Relaxed point defects in SnS3SeSr3 (Cm)

Each is one defect in a periodic cell, named by the atoms that it adds and removes. Nearby atoms may have rearranged, and its site needn't be the most stable one. Unless it was free, the lattice is the bulk crystal's, which may come from another functional.

One Se vacancy (S24Se7Sn8Sr24), relaxed in r2SCAN:
63
Lattice="8.6319 8.6668 0.0004 -8.6319 8.6668 -0.0004 25.7897 0 12.1092" pbc="T T T"
Sr -0.012 4.333 0.015
S -2.359 6.296 0.021
S 6.258 6.262 0.029
Sr -4.353 8.667 0.029
Sr 4.32 8.667 0.003
S -2.359 11.038 0.021
S 6.258 11.071 0.029
Sr -0.012 13.001 0.015
S 1.93 1.946 0.076
Sn -4.139 4.35 0.067
Sn -4.139 12.984 0.067
S 1.93 15.388 0.076
Sn 8.781 8.667 0.426
Se -0.022 8.667 2.78
Se 4.319 4.354 2.882
Se 4.319 12.979 2.882
Sr 6.454 2.177 3.044
Sr 2.136 6.517 3.032
Sr 6.489 6.514 3.036
Sr 10.791 6.497 3.022
S 4.359 8.667 3.046
Sr 2.136 10.817 3.032
Sr 6.489 10.819 3.036
Sr 10.791 10.837 3.022
Sr 6.454 15.157 3.044
S 8.631 4.358 3.051
S 12.933 8.667 3.055
S 8.631 12.976 3.051
Sn 8.775 8.667 5.897
S 10.529 6.724 6.007
S 10.529 10.609 6.007
S 14.847 2.385 6.059
Sn 13.072 4.326 6.124
Sr 17.195 4.344 6.08
S 14.845 6.278 6.075
S 19.171 6.712 6.069
Sr 12.896 8.667 6.071
Sn 17.387 8.667 6.105
Sr 21.502 8.667 6.088
S 19.171 10.622 6.069
S 14.845 11.056 6.075
Sn 13.072 13.007 6.124
Sr 17.195 12.99 6.08
S 14.847 14.948 6.059
Se 25.771 8.667 8.71
Se 21.478 4.335 8.934
Se 17.149 8.667 8.888
Se 21.478 12.999 8.934
Sr 19.312 2.145 9.063
S 17.186 4.327 9.105
Sr 15.015 6.495 9.116
Sr 19.301 6.528 9.131
Sr 23.635 6.492 9.095
S 12.859 8.667 9.093
S 21.491 8.667 9.118
Sr 15.015 10.839 9.116
Sr 19.301 10.805 9.131
Sr 23.635 10.842 9.095
S 17.186 13.006 9.105
Sr 19.312 15.188 9.063
S 27.764 6.711 12.098
Sn 25.993 8.667 12.09
S 27.764 10.622 12.098
